Relaxed structures from a DFT study of interstitial H in amorphous In-Ga-Zn oxide (In:Ga:Zn = 2:1:3)

They can include metastable forms and reference structures, such as a clean host or a free molecule. Learned potentials proposed many of the starting structures, and made any amorphous part.

A periodic cell (Ga12HIn24O90Zn36, charge +1), relaxed in HSE06:
163
Lattice="12.6329 0 0 0 12.6329 0 0 0 12.6329" pbc="T T T"
Ga 8.842 4.396 0.046
Zn 8.523 9.45 0.039
In 5.467 2.882 0.076
In 6.474 11.982 0.063
Zn 4.172 5.711 0.425
Zn 11.049 7.084 0.378
In 1.806 8.416 0.387
O 3.416 2.146 0.527
Ga 0.669 5.056 0.521
Zn 11.435 9.89 0.474
Zn 1.402 1.786 0.615
O 8.478 11.32 0.571
O 1.619 10.813 0.688
Zn 10.776 0.585 0.831
O 2.205 6.131 0.814
O 12.061 1.977 0.862
O 5.411 7.088 0.894
O 5.659 10.258 1.047
O 12.484 8.372 1.193
O 6.284 1.03 1.299
Zn 3.588 10.803 1.267
O 5.047 4.247 1.664
O 11.138 11.447 1.656
O 9.305 3.933 1.767
In 8.313 6.737 1.93
O 8.083 8.762 1.888
In 7.949 2.274 1.994
O 2.925 8.982 2.054
Zn 0.511 11.671 2.138
O 0.125 4.464 2.187
O 10.404 6.449 2.178
O 9.429 0.874 2.337
Zn 3.667 2.888 2.346
Zn 4.547 8.017 2.343
Ga 9.188 11.623 2.282
O 1.367 0.82 2.414
Ga 6.743 9.821 2.512
Zn 2.161 5.769 2.811
Zn 11.819 7.658 2.924
Zn 0.409 2.529 2.967
O 3.924 11.61 3.018
Zn 5.675 0.127 3.108
O 7.371 11.46 3.066
In 10.873 4.518 3.248
Ga 5.422 5.264 3.182
O 7.154 5.879 3.336
O 4.039 6.459 3.345
O 4.448 1.605 3.548
O 2.674 4.059 3.488
O 1.014 7.157 3.633
Zn 1.674 9.036 3.576
O 5.569 9.06 3.726
O 7.222 2.656 3.828
O 0.804 10.739 3.815
In 2.741 0.503 4.03
O 11.4 2.499 4.006
O 9.794 11.502 4.088
O 11.042 8.741 4.209
In 10.133 0.986 4.476
In 4.22 10.435 4.739
O 1.565 2.162 4.753
In 11.62 10.636 4.772
In 7.628 4.426 4.936
O 5.481 4.545 4.895
O 9.59 4.616 4.893
Zn 5.526 2.46 4.963
O 12.095 5.22 5.072
Zn 3.772 7.041 5.154
O 2.834 8.804 5.224
In 7.872 11.425 5.244
O 5.867 12.055 5.157
Ga 2.603 3.724 5.339
Ga 0.769 6.391 5.313
O 8.008 9.372 5.419
Zn 9.68 8.519 5.479
Zn 6.365 8.525 5.552
O 11.733 0.048 5.746
O 2.479 5.673 5.789
O 3.193 12.005 5.782
O 8.631 0.676 5.87
In 0.183 1.781 6.138
O 3.952 2.692 6.086
H 7.643 2.002 6.2
O 5.27 7.183 6.363
O 7.03 2.719 6.503
In 10.682 5.011 6.618
O 5.059 9.821 6.611
Zn 5.46 5.294 6.725
O 0.554 7.582 6.666
O 10.918 10.066 6.676
O 10.046 7.095 6.811
Ga 2.046 8.634 6.928
O 11.62 3.095 7.038
O 7.439 5.424 6.971
Zn 1.848 11.824 7.12
In 5.233 11.812 7.158
O 1.83 3.74 7.314
Zn 11.532 8.336 7.421
Zn 11.242 11.789 7.502
O 1.521 0.969 7.643
O 1.352 10.133 7.599
Zn 8.381 0.456 7.819
Zn 8.389 7.008 7.814
O 7.215 11.595 7.833
Zn 2.68 5.526 7.884
In 3.324 2.272 7.955
O 3.057 7.689 8.173
In 5.077 8.348 8.213
In 7.529 3.778 8.3
O 9.564 3.991 8.303
O 4.504 4.558 8.286
Zn 0.289 3.873 8.438
O 4.813 0.698 8.472
Zn 10.588 2.314 8.489
O 10.104 0.469 8.557
O 7.144 8.271 8.621
O 11.852 5.445 8.804
O 12.348 11.88 9.125
O 7.665 1.871 9.303
O 11.925 8.474 9.323
Zn 0.526 10.031 9.397
O 5.034 10.179 9.382
Zn 0.799 0.93 9.51
In 7.302 10.255 9.54
Ga 6.172 0.811 9.733
O 12.204 2.479 9.682
O 9.261 6.885 9.738
Zn 10.157 5.17 9.787
O 2.082 5.62 9.793
O 2.653 2.276 9.89
Ga 5.086 5.132 9.94
O 9.358 10.343 9.907
O 6.923 4.922 9.976
In 0.215 6.687 10.13
O 5.047 6.98 10.078
Zn 10.192 8.623 10.232
Zn 3.091 7.467 10.296
O 2.121 10.937 10.287
In 10.572 11.946 10.353
In 7.378 6.944 10.637
Ga 3.832 10.446 10.739
O 6.946 12.069 10.683
Zn 2.465 3.988 10.818
O 5.317 1.739 11.033
Zn 8.649 2.069 11.02
O 1.393 8.092 11.033
O 9.916 3.836 11.265
In 3.409 0.983 11.361
O 7.148 8.897 11.38
O 4.34 4.48 11.511
O 1.299 0.651 11.556
O 10.182 0.996 11.571
In 11.726 2.774 11.647
O 11.975 10.92 11.565
Ga 1.067 11.47 11.715
O 3.716 8.922 11.778
O 12.083 5.844 11.982
O 4.241 11.796 12.002
O 1.08 3.591 12.121
O 10.188 8.603 12.221
Zn 5.517 8.635 12.401
O 7.611 2.968 12.519
O 8.227 6.101 12.553

A periodic cell (Ga12HIn24O90Zn36, charge +1), relaxed in r2SCAN:
163
Lattice="12.6329 0 0 0 12.6329 0 0 0 12.6329" pbc="T T T"
Ga 8.897 4.408 0.086
Zn 8.522 9.508 0.064
In 6.396 12.051 0.096
Zn 10.99 7.073 0.369
In 1.819 8.418 0.385
Zn 11.428 9.894 0.396
Zn 1.445 1.766 0.491
O 3.422 2.126 0.455
Ga 0.703 5.086 0.509
Zn 4.241 5.72 0.457
O 1.633 10.764 0.625
O 8.431 11.347 0.659
Zn 10.766 0.642 0.844
O 2.262 6.129 0.825
O 12.09 2.011 0.859
O 5.521 7.087 0.895
O 5.642 10.27 1.053
O 12.463 8.387 1.18
Zn 3.599 10.793 1.25
O 6.184 1.068 1.399
O 11.166 11.479 1.562
O 5.085 4.195 1.671
O 9.357 3.885 1.805
In 7.881 2.253 1.923
In 8.197 6.753 1.936
O 8.072 8.79 1.923
Zn 0.465 11.622 2.011
O 2.963 8.97 2.073
Zn 3.584 2.862 2.241
O 0.183 4.463 2.186
O 10.359 6.483 2.221
O 1.347 0.758 2.277
Zn 4.596 7.991 2.332
Ga 9.253 11.637 2.302
O 9.418 0.906 2.361
Ga 6.734 9.878 2.519
Zn 0.314 2.433 2.758
Zn 2.213 5.747 2.825
Zn 11.796 7.704 2.897
O 3.981 11.583 3.041
O 7.28 11.521 3.144
Zn 5.669 0.145 3.226
In 10.931 4.588 3.237
Ga 5.401 5.125 3.271
O 7.183 5.73 3.369
O 4.119 6.441 3.355
O 2.862 4.082 3.506
Zn 1.624 9.01 3.533
O 4.268 1.572 3.568
O 1.031 7.125 3.578
O 5.575 9.061 3.731
O 0.942 10.819 3.738
In 2.511 0.268 3.964
O 7.522 2.434 3.968
O 11.505 2.399 4.038
O 9.796 11.142 3.965
In 9.561 1.825 4.447
O 11.356 8.671 4.41
H 4.183 1.991 4.471
O 1.62 2.126 4.671
In 4.088 10.308 4.725
In 11.687 10.711 4.753
O 9.646 4.096 4.944
O 5.554 4.399 4.972
O 11.983 5.31 5.023
In 7.653 4.39 5.062
Zn 3.764 7.01 5.152
O 2.767 8.732 5.225
In 8.033 11.475 5.177
Ga 2.659 3.658 5.33
Ga 0.738 6.417 5.277
O 6.107 12.618 5.346
Zn 9.752 8.668 5.441
Zn 6.415 8.529 5.519
O 8.027 9.418 5.499
Zn 5.997 1.997 5.551
O 2.457 5.667 5.734
O 3.184 11.945 5.773
O 9.188 0.424 5.897
In 0.042 1.773 5.894
O 12.318 12.367 5.928
O 4.074 2.508 5.985
O 5.285 7.22 6.327
O 5.178 9.921 6.511
O 7.364 2.621 6.734
In 10.683 5.008 6.668
Zn 5.504 5.333 6.723
O 10.043 7.092 6.731
O 0.543 7.495 6.731
O 10.809 10.089 6.659
Zn 1.503 11.882 6.879
O 11.654 3.089 7.016
O 7.491 5.493 6.974
Ga 1.996 8.615 6.955
In 5.145 11.893 7.149
O 1.939 3.741 7.235
Zn 11.523 8.381 7.362
Zn 11.017 11.875 7.426
O 1.302 10.141 7.528
Zn 8.251 0.926 7.566
O 1.494 1.03 7.596
Zn 2.708 5.541 7.836
Zn 8.434 7.116 7.786
In 3.29 2.178 7.895
O 3.085 7.708 8.149
O 7.04 12.059 8.148
In 5.101 8.393 8.18
O 9.598 4.03 8.333
O 4.548 4.612 8.254
Zn 0.37 3.811 8.369
In 7.539 3.857 8.395
O 9.948 0.535 8.536
Zn 10.59 2.322 8.479
O 4.669 0.672 8.595
O 7.177 8.351 8.597
O 11.904 5.395 8.77
O 12.255 11.911 9.042
O 11.931 8.483 9.277
Zn 0.456 10.105 9.299
Zn 0.748 0.892 9.409
O 7.636 1.989 9.438
O 5.035 10.203 9.351
Ga 6.293 0.676 9.64
O 12.22 2.489 9.647
In 7.311 10.325 9.559
O 2.118 5.642 9.743
O 9.305 6.909 9.71
Zn 10.207 5.195 9.803
O 2.691 2.369 9.866
Ga 5.083 5.201 9.921
O 9.373 10.345 9.866
O 6.924 5 10.049
O 5.051 7.047 10.049
In 0.225 6.694 10.078
Zn 10.221 8.652 10.212
O 2.102 10.893 10.225
Zn 3.1 7.483 10.278
In 10.523 12.003 10.304
In 7.429 6.989 10.651
Ga 3.814 10.426 10.711
Zn 2.475 4.034 10.79
O 7.033 12.033 10.797
Zn 8.661 2.078 11.041
O 1.404 8.061 11.037
O 5.428 1.556 11.084
In 3.448 0.952 11.193
O 9.938 3.872 11.279
O 7.167 8.926 11.396
O 1.308 0.638 11.46
O 4.36 4.518 11.502
O 11.966 10.912 11.487
O 10.208 1.041 11.594
In 11.751 2.806 11.613
Ga 1.067 11.452 11.653
O 3.73 8.911 11.783
O 12.085 5.863 11.99
O 4.191 11.765 11.999
O 1.102 3.617 12.102
O 10.157 8.61 12.209
Zn 5.532 8.657 12.397
O 7.614 3.009 12.543
In 5.447 2.902 12.612
O 8.314 6.126 12.568

A periodic cell (Ga12HIn24O90Zn36, charge +1), relaxed in HSE06:
163
Lattice="12.6329 0 0 0 12.6329 0 0 0 12.6329" pbc="T T T"
Ga 8.9 4.408 0.096
Zn 8.512 9.496 0.072
In 6.396 12.049 0.098
Zn 11.016 7.093 0.373
In 1.814 8.42 0.388
Zn 11.436 9.905 0.395
Zn 1.453 1.754 0.471
O 3.428 2.145 0.454
Ga 0.693 5.075 0.514
Zn 4.233 5.712 0.458
O 1.626 10.772 0.626
O 8.417 11.335 0.674
Zn 10.748 0.614 0.798
O 12.091 1.968 0.813
O 2.25 6.106 0.843
O 5.484 7.095 0.901
O 5.636 10.281 1.048
O 12.47 8.397 1.19
Zn 3.591 10.792 1.25
O 6.197 1.065 1.39
O 11.16 11.481 1.567
O 5.092 4.194 1.677
O 9.36 3.878 1.805
In 7.884 2.252 1.917
In 8.22 6.758 1.942
O 8.043 8.778 1.926
Zn 0.468 11.628 2.025
O 2.946 8.963 2.067
O 0.119 4.429 2.16
O 10.358 6.484 2.217
O 1.344 0.778 2.287
O 9.414 0.909 2.341
Zn 3.598 2.88 2.252
Zn 4.582 7.994 2.348
Ga 9.26 11.643 2.298
Ga 6.723 9.887 2.512
Zn 0.232 2.409 2.707
Zn 2.238 5.758 2.836
Zn 11.795 7.7 2.908
O 3.966 11.595 3.044
O 7.272 11.52 3.147
Zn 5.665 0.146 3.223
In 10.915 4.601 3.238
Ga 5.434 5.139 3.262
O 7.212 5.724 3.358
O 4.137 6.433 3.372
O 2.815 4.07 3.513
Zn 1.617 9.004 3.537
O 4.278 1.586 3.577
O 1.027 7.114 3.588
O 5.557 9.091 3.729
O 0.903 10.796 3.74
In 2.525 0.305 3.96
O 7.54 2.438 3.953
O 9.795 11.163 3.962
O 11.492 2.373 4.05
In 9.553 1.814 4.427
O 11.316 8.679 4.395
H 4.196 2.006 4.474
O 1.632 2.103 4.726
In 4.07 10.327 4.727
In 11.669 10.7 4.754
O 9.646 4.099 4.933
O 5.575 4.41 4.96
O 11.966 5.325 5.021
In 7.66 4.376 5.058
Zn 3.767 7.008 5.168
O 2.775 8.738 5.22
In 8.033 11.48 5.158
Ga 2.656 3.648 5.339
Ga 0.742 6.404 5.284
O 6.111 12.62 5.356
Zn 6.394 8.573 5.518
Zn 9.742 8.667 5.472
O 8.021 9.442 5.507
Zn 5.996 1.995 5.579
O 2.455 5.662 5.74
O 3.173 11.959 5.746
O 9.161 0.432 5.872
In 0.024 1.76 5.882
O 12.305 12.363 5.921
O 4.084 2.518 5.996
O 5.293 7.238 6.335
O 5.147 9.938 6.514
O 7.375 2.632 6.733
In 10.675 4.999 6.654
Zn 5.532 5.35 6.712
O 10.046 7.08 6.748
O 0.558 7.501 6.718
O 10.824 10.071 6.661
Zn 1.5 11.878 6.848
O 11.667 3.093 7.003
O 7.512 5.48 6.965
Ga 2.008 8.616 6.951
In 5.171 11.893 7.149
O 1.954 3.734 7.244
Zn 11.535 8.357 7.373
Zn 11.03 11.858 7.426
O 1.319 10.141 7.52
Zn 8.255 0.913 7.563
O 1.486 1.013 7.608
Zn 2.733 5.526 7.848
Zn 8.432 7.103 7.804
In 3.269 2.144 7.882
O 4.571 4.655 8.249
O 3.098 7.726 8.151
In 5.108 8.397 8.19
O 7.041 12.057 8.165
O 9.61 4.032 8.325
Zn 0.371 3.808 8.362
In 7.557 3.855 8.389
O 9.96 0.535 8.516
Zn 10.61 2.321 8.47
O 4.683 0.672 8.571
O 7.176 8.367 8.59
O 11.918 5.393 8.791
O 12.243 11.893 9.049
O 11.94 8.471 9.293
Zn 0.465 10.099 9.281
Zn 0.74 0.872 9.411
O 7.633 1.992 9.433
O 5.038 10.193 9.361
Ga 6.293 0.676 9.64
In 7.307 10.321 9.571
O 12.226 2.479 9.65
O 2.125 5.642 9.747
O 9.297 6.911 9.726
Zn 10.213 5.198 9.798
O 2.735 2.372 9.861
Ga 5.099 5.212 9.918
O 9.363 10.352 9.876
O 6.938 5.012 10.024
In 0.239 6.683 10.092
O 5.065 7.052 10.062
Zn 10.224 8.66 10.219
O 2.092 10.866 10.233
Zn 3.105 7.486 10.276
In 10.517 12.002 10.289
In 7.436 6.982 10.664
Ga 3.811 10.433 10.711
Zn 2.486 4.028 10.793
O 7.009 12.024 10.803
Zn 8.647 2.091 11.044
O 5.44 1.564 11.086
O 1.411 8.031 11.062
In 3.468 0.97 11.2
O 9.946 3.876 11.293
O 1.343 0.628 11.441
O 7.166 8.906 11.399
O 4.382 4.521 11.498
O 11.957 10.96 11.507
O 10.19 1.035 11.563
In 11.748 2.804 11.602
Ga 1.071 11.452 11.65
O 3.723 8.924 11.782
O 12.093 5.872 11.996
O 4.186 11.778 11.985
O 1.089 3.617 12.095
O 10.161 8.62 12.218
Zn 5.522 8.652 12.395
In 5.449 2.908 12.61
O 7.61 3.017 12.553
O 8.296 6.116 12.586

A periodic cell (Ga12HIn24O90Zn36, charge -1), relaxed in r2SCAN:
163
Lattice="12.6329 0 0 0 12.6329 0 0 0 12.6329" pbc="T T T"
O 8.48 6.195 0.147
Zn 8.524 9.382 0.072
In 6.44 12.04 0.082
Ga 9.012 4.46 0.179
Zn 4.19 5.708 0.418
Zn 10.943 7.039 0.39
In 1.836 8.433 0.399
Zn 11.472 9.871 0.393
Zn 1.509 1.737 0.548
O 3.456 2.066 0.48
Ga 0.701 5.086 0.556
O 8.448 11.239 0.597
Zn 10.869 0.54 0.74
O 1.626 10.793 0.655
O 5.433 7.103 0.773
O 12.181 1.924 0.874
O 2.246 6.145 0.854
O 5.654 10.277 1.039
O 12.489 8.366 1.177
O 6.321 1.102 1.318
Zn 3.604 10.834 1.26
O 4.988 4.199 1.563
O 11.206 11.419 1.58
O 9.624 3.772 1.759
In 7.989 2.348 1.939
O 8.027 8.705 1.89
O 9.454 0.858 2.111
O 2.999 8.981 2.075
O 0.269 4.41 2.244
O 10.506 6.407 2.244
Zn 0.545 11.626 2.151
Ga 9.265 11.61 2.205
Zn 3.746 2.765 2.285
Zn 4.641 7.98 2.293
O 1.458 0.754 2.413
In 8.364 6.705 2.358
Ga 6.748 9.852 2.506
Zn 0.356 2.396 2.806
Zn 2.273 5.698 2.838
Zn 11.867 7.706 2.913
O 7.236 5.083 3.003
O 4.007 11.656 3.028
Zn 5.782 0.163 3.131
O 7.345 11.493 3.114
Ga 5.381 4.983 3.235
In 10.999 4.523 3.32
O 4.237 6.435 3.347
O 3.067 4.094 3.518
Zn 1.659 8.959 3.529
O 4.639 1.662 3.617
O 1.066 7.075 3.594
O 5.572 9.082 3.726
O 0.779 10.619 3.774
O 7.849 2.199 3.989
O 9.855 11.569 3.967
In 2.85 0.614 4.058
O 11.473 2.369 4.057
H 8.423 7.124 4.24
In 9.775 1.22 4.255
O 11.08 8.677 4.285
O 1.602 2.289 4.672
In 4.091 10.379 4.695
In 11.583 10.627 4.809
O 9.649 4.494 4.937
In 7.702 4.1 5.043
O 5.61 4.344 4.973
O 12.133 5.184 5.117
Zn 3.831 7.049 5.117
Zn 9.461 8.123 5.105
O 2.812 8.752 5.202
In 7.981 11.476 5.237
Ga 2.73 3.714 5.344
Ga 0.802 6.382 5.312
Zn 5.705 1.986 5.393
O 6.083 12.536 5.369
O 8.072 9.459 5.45
Zn 6.434 8.611 5.574
O 2.539 5.686 5.733
O 3.179 12.02 5.764
In 0.063 1.853 5.932
O 12.268 12.453 5.858
O 9.213 0.334 6.047
O 3.975 2.548 6.116
O 5.32 7.238 6.319
O 5.12 9.94 6.508
O 0.506 7.605 6.627
O 7.168 2.581 6.704
In 10.671 5.044 6.686
Zn 5.557 5.342 6.672
O 10.87 10.191 6.722
O 10.02 7.106 6.782
Zn 1.427 11.934 6.766
Ga 1.993 8.66 6.913
O 7.499 5.462 7.005
O 11.616 3.111 7.062
In 5.099 11.902 7.186
O 1.904 3.828 7.316
Zn 11.419 8.438 7.294
Zn 10.925 12.009 7.373
Zn 8.172 0.994 7.549
O 1.417 10.22 7.525
O 1.452 1.064 7.596
Zn 8.372 7.104 7.828
Zn 2.745 5.572 7.872
In 3.235 2.214 7.969
O 3.046 7.71 8.117
In 5.078 8.392 8.18
O 7.002 12.098 8.162
O 4.591 4.675 8.255
Zn 0.337 3.857 8.407
In 7.476 3.854 8.381
O 9.547 4.03 8.361
O 7.162 8.486 8.408
Zn 10.568 2.35 8.526
O 9.875 0.595 8.593
O 4.605 0.651 8.667
O 11.866 5.44 8.791
O 12.217 11.961 9.019
O 11.934 8.515 9.227
Zn 0.426 10.168 9.21
O 5.001 10.217 9.338
Zn 0.718 0.909 9.424
O 7.601 2.03 9.466
In 7.31 10.309 9.518
Ga 6.285 0.672 9.645
O 12.214 2.523 9.685
O 9.265 6.925 9.75
Zn 10.179 5.201 9.802
O 2.089 5.68 9.774
O 2.661 2.39 9.92
Ga 5.097 5.268 9.923
O 9.366 10.352 9.851
O 5.004 7.102 10.034
O 6.931 5.022 10.115
In 0.194 6.731 10.101
Zn 10.233 8.674 10.179
O 2.054 10.903 10.233
Zn 3.065 7.512 10.276
In 10.492 12.023 10.283
Ga 3.778 10.459 10.689
Zn 2.46 4.073 10.811
O 7.023 12.004 10.776
In 7.54 6.872 10.932
O 5.446 1.565 11.089
Zn 8.68 2.176 11.05
O 1.377 8.084 11.058
In 3.462 0.961 11.203
O 9.971 3.907 11.304
O 7.175 8.868 11.358
O 1.318 0.646 11.473
O 4.352 4.519 11.459
O 11.932 10.976 11.509
O 10.217 1.076 11.572
In 11.779 2.816 11.668
Ga 1.047 11.466 11.676
O 3.694 8.954 11.768
O 12.09 5.85 12.02
O 4.193 11.77 11.992
O 1.121 3.625 12.146
O 10.204 8.599 12.176
Zn 5.505 8.688 12.332
In 5.501 2.918 12.595
O 7.665 3.123 12.573

A periodic cell (Ga12HIn24O90Zn36, charge -1), relaxed in HSE06:
163
Lattice="12.6329 0 0 0 12.6329 0 0 0 12.6329" pbc="T T T"
Zn 8.513 9.376 0.076
In 6.437 12.032 0.081
Ga 9.017 4.453 0.2
O 8.487 6.183 0.163
Zn 4.186 5.698 0.428
Zn 10.967 7.055 0.395
In 1.831 8.429 0.398
Zn 11.479 9.878 0.387
Zn 1.512 1.735 0.529
O 3.462 2.092 0.482
Ga 0.692 5.073 0.559
O 8.429 11.231 0.612
Zn 10.863 0.522 0.707
O 1.619 10.797 0.652
O 12.181 1.9 0.835
O 5.405 7.107 0.789
O 2.236 6.124 0.866
O 5.652 10.279 1.029
O 12.495 8.374 1.18
O 6.327 1.09 1.311
Zn 3.601 10.818 1.253
O 5.007 4.195 1.584
O 11.195 11.416 1.58
O 9.62 3.756 1.77
In 8.001 2.319 1.923
O 8.013 8.706 1.894
O 9.46 0.85 2.1
O 2.979 8.97 2.067
Zn 0.542 11.626 2.15
O 0.216 4.383 2.223
O 10.511 6.404 2.245
Ga 9.274 11.608 2.199
Zn 3.753 2.79 2.309
Zn 4.625 7.983 2.311
O 1.452 0.768 2.406
In 8.399 6.735 2.384
Ga 6.74 9.861 2.497
Zn 0.325 2.383 2.793
Zn 2.288 5.715 2.846
Zn 11.871 7.698 2.921
O 7.272 5.126 3.007
O 3.996 11.646 3.029
Zn 5.764 0.163 3.122
O 7.335 11.494 3.116
Ga 5.441 5.022 3.22
In 10.986 4.519 3.322
O 4.245 6.422 3.36
O 2.983 4.078 3.525
Zn 1.659 8.966 3.537
O 4.616 1.652 3.627
O 1.063 7.077 3.607
O 5.564 9.101 3.722
O 0.757 10.618 3.773
In 2.836 0.603 4.042
O 7.868 2.205 3.963
O 9.854 11.574 3.959
O 11.463 2.353 4.064
In 9.77 1.211 4.241
H 8.417 7.145 4.252
O 11.062 8.696 4.259
O 1.608 2.245 4.714
In 4.092 10.391 4.704
In 11.571 10.625 4.803
O 5.637 4.351 4.946
O 9.646 4.491 4.936
In 7.711 4.079 5.037
O 12.114 5.205 5.115
Zn 3.828 7.046 5.131
Zn 9.468 8.155 5.131
O 2.821 8.762 5.198
In 7.973 11.483 5.214
Ga 0.802 6.377 5.318
Zn 5.688 1.99 5.404
Ga 2.712 3.701 5.353
O 6.084 12.541 5.379
O 8.064 9.483 5.458
Zn 6.424 8.634 5.573
O 2.531 5.684 5.742
O 3.174 12.028 5.744
In 0.049 1.839 5.932
O 12.261 12.45 5.859
O 9.189 0.334 6.018
O 3.99 2.593 6.146
O 5.324 7.247 6.323
O 5.105 9.956 6.513
O 0.519 7.612 6.619
O 7.18 2.595 6.696
In 10.66 5.042 6.676
Zn 5.579 5.347 6.657
O 10.886 10.174 6.712
Zn 1.43 11.93 6.747
O 10.022 7.099 6.792
Ga 2.003 8.662 6.908
O 11.623 3.116 7.049
O 7.51 5.454 7.013
In 5.121 11.904 7.186
O 1.907 3.818 7.316
Zn 11.434 8.422 7.304
Zn 10.933 11.989 7.37
Zn 8.171 0.983 7.539
O 1.423 10.218 7.515
O 1.444 1.051 7.607
Zn 8.369 7.101 7.844
Zn 2.766 5.556 7.877
In 3.215 2.187 7.961
O 3.057 7.726 8.111
In 5.083 8.393 8.187
O 7.001 12.099 8.177
O 4.614 4.717 8.256
Zn 0.333 3.857 8.399
In 7.49 3.854 8.376
O 9.556 4.028 8.357
O 7.159 8.51 8.389
Zn 10.583 2.348 8.515
O 9.884 0.593 8.569
O 4.616 0.65 8.646
O 11.875 5.439 8.807
O 12.204 11.945 9.024
O 11.942 8.505 9.244
Zn 0.435 10.162 9.196
Zn 0.709 0.89 9.427
O 5.002 10.204 9.352
O 7.595 2.035 9.461
In 7.303 10.306 9.52
Ga 6.282 0.672 9.646
O 12.217 2.513 9.686
Zn 10.186 5.195 9.801
O 2.086 5.674 9.768
O 9.273 6.924 9.758
O 2.707 2.397 9.918
Ga 5.114 5.29 9.925
O 9.352 10.361 9.864
O 4.992 7.115 10.037
O 6.945 5.045 10.103
In 0.203 6.719 10.111
Zn 10.236 8.685 10.187
O 2.045 10.876 10.241
Zn 3.059 7.515 10.261
In 10.485 12.025 10.267
Ga 3.776 10.465 10.691
Zn 2.476 4.073 10.813
O 6.995 11.991 10.779
In 7.585 6.851 10.963
O 5.457 1.572 11.096
Zn 8.668 2.188 11.052
O 1.384 8.054 11.075
In 3.479 0.982 11.217
O 9.978 3.907 11.324
O 7.178 8.832 11.359
O 1.351 0.639 11.454
O 10.201 1.07 11.546
O 4.375 4.528 11.461
O 11.924 11.026 11.529
In 11.776 2.809 11.657
Ga 1.051 11.468 11.672
O 3.684 8.971 11.777
O 12.098 5.859 12.024
O 4.185 11.784 11.98
O 1.109 3.627 12.132
O 10.203 8.606 12.184
Zn 5.495 8.664 12.317
In 5.499 2.921 12.601
O 7.659 3.126 12.585

A periodic cell (Ga12HIn24O90Zn36, charge -1), relaxed in r2SCAN:
163
Lattice="12.6329 0 0 0 12.6329 0 0 0 12.6329" pbc="T T T"
In 5.469 2.892 0.018
Ga 8.888 4.485 0.07
In 6.344 12.048 0.087
Zn 8.531 9.318 0.156
Zn 11.531 9.853 0.278
Zn 10.998 7.061 0.391
In 1.857 8.407 0.432
O 3.459 2.09 0.514
Zn 4.24 5.703 0.498
Zn 10.865 0.529 0.577
Zn 1.509 1.741 0.55
Ga 0.709 5.079 0.612
O 1.706 10.786 0.696
O 12.174 1.917 0.873
O 2.266 6.116 0.905
O 5.461 7.104 0.891
O 8.185 11.047 0.962
O 5.585 10.281 1.099
O 12.493 8.349 1.181
O 6.29 1.097 1.347
Zn 3.607 10.793 1.355
O 11.27 11.408 1.485
O 5.085 4.204 1.679
O 9.398 3.932 1.765
In 8.014 2.266 1.87
O 9.505 0.832 2.042
O 8.017 8.653 2.011
In 8.255 6.635 2.082
O 2.988 8.931 2.124
Zn 0.584 11.648 2.127
O 10.41 6.459 2.227
Ga 9.439 11.585 2.174
Zn 3.726 2.792 2.34
O 0.157 4.404 2.253
O 1.443 0.775 2.43
Zn 4.676 8.006 2.395
Ga 6.818 9.964 2.488
Zn 0.256 2.363 2.792
Zn 2.273 5.741 2.892
Zn 11.818 7.715 2.916
Zn 5.7 0.195 3.143
O 3.939 11.66 3.1
In 10.919 4.558 3.309
Ga 5.37 5.051 3.335
O 7.183 11.571 3.308
O 7.166 5.552 3.389
O 4.169 6.452 3.421
O 2.963 4.086 3.556
O 1.019 7.095 3.631
Zn 1.657 8.966 3.575
O 4.566 1.654 3.668
O 5.595 9.142 3.736
O 0.827 10.664 3.769
O 7.878 2.246 3.933
O 9.857 11.572 3.955
In 2.786 0.589 4.128
O 11.398 2.35 4.074
O 11.02 8.784 4.189
In 9.717 1.17 4.254
O 1.542 2.243 4.726
In 4.109 10.406 4.762
In 11.635 10.689 4.774
O 9.613 4.598 4.929
O 5.572 4.244 4.995
In 7.691 4.092 5.077
O 12.123 5.16 5.124
Zn 3.767 7.069 5.193
Ga 0.781 6.362 5.338
O 2.792 8.787 5.27
In 7.821 11.49 5.311
Ga 2.656 3.682 5.385
Zn 5.633 1.976 5.459
Zn 6.386 8.547 5.491
Zn 9.697 8.619 5.53
O 8.003 9.449 5.529
O 5.959 12.568 5.541
O 2.512 5.679 5.784
O 3.109 11.978 5.859
O 12.211 12.399 5.944
In 12.624 1.799 5.953
O 9.144 0.277 6.053
O 3.907 2.518 6.165
O 5.315 7.199 6.326
O 5.148 9.909 6.553
O 10.808 10.064 6.641
O 7.173 2.57 6.694
In 10.669 5.031 6.687
Zn 5.53 5.295 6.675
O 0.522 7.576 6.665
O 10.051 7.123 6.809
Zn 1.38 11.889 6.896
O 7.484 5.443 6.973
Ga 1.974 8.673 6.985
O 11.568 3.075 7.071
O 1.866 3.801 7.319
In 5.025 11.85 7.324
Zn 11.519 8.399 7.429
Zn 10.824 11.883 7.435
Zn 8.149 0.973 7.581
O 1.242 10.16 7.617
O 1.387 1.031 7.677
Zn 8.387 7.052 7.796
Zn 2.718 5.537 7.894
In 3.168 2.171 8.01
O 3.061 7.73 8.163
In 5.092 8.358 8.178
O 6.968 12.084 8.221
O 4.556 4.672 8.262
Zn 0.305 3.829 8.402
In 7.474 3.84 8.369
O 9.542 4.012 8.354
O 9.828 0.556 8.623
Zn 10.557 2.303 8.567
O 7.143 8.302 8.608
O 4.547 0.61 8.803
O 11.877 5.436 8.787
O 12.106 11.925 9.047
O 11.935 8.433 9.314
O 5.062 10.2 9.333
Zn 0.377 10.143 9.413
Zn 0.59 0.853 9.477
O 7.561 2.021 9.456
O 9.396 10.249 9.496
In 7.335 10.292 9.547
Ga 6.297 0.637 9.705
O 12.224 2.545 9.701
O 9.248 6.904 9.719
Zn 10.171 5.22 9.773
O 2.123 5.676 9.8
Ga 5.078 5.203 9.944
O 2.729 2.453 9.969
O 6.914 4.992 10.066
In 0.22 6.685 10.145
O 5.04 7.05 10.077
Zn 10.176 8.634 10.161
O 2.194 10.961 10.192
Zn 3.098 7.505 10.307
In 10.41 11.93 10.358
In 7.389 6.983 10.677
Ga 3.862 10.439 10.708
O 7.101 11.985 10.838
Zn 2.47 4.094 10.877
Zn 8.685 2.194 10.992
O 1.414 8.048 11.098
In 3.474 0.943 11.162
O 5.482 1.489 11.181
O 9.955 3.998 11.287
O 12.235 10.67 11.333
O 7.17 8.928 11.418
O 1.335 0.625 11.48
O 10.293 1.296 11.502
O 4.376 4.519 11.534
In 11.763 2.91 11.682
Ga 1.207 11.429 11.686
O 3.741 8.93 11.776
H 9.831 11.528 11.988
O 4.219 11.77 12.001
O 12.112 5.829 12.051
O 1.128 3.629 12.188
O 10.184 8.586 12.169
Zn 5.529 8.676 12.432
O 7.626 3.079 12.523
O 8.282 6.194 12.629
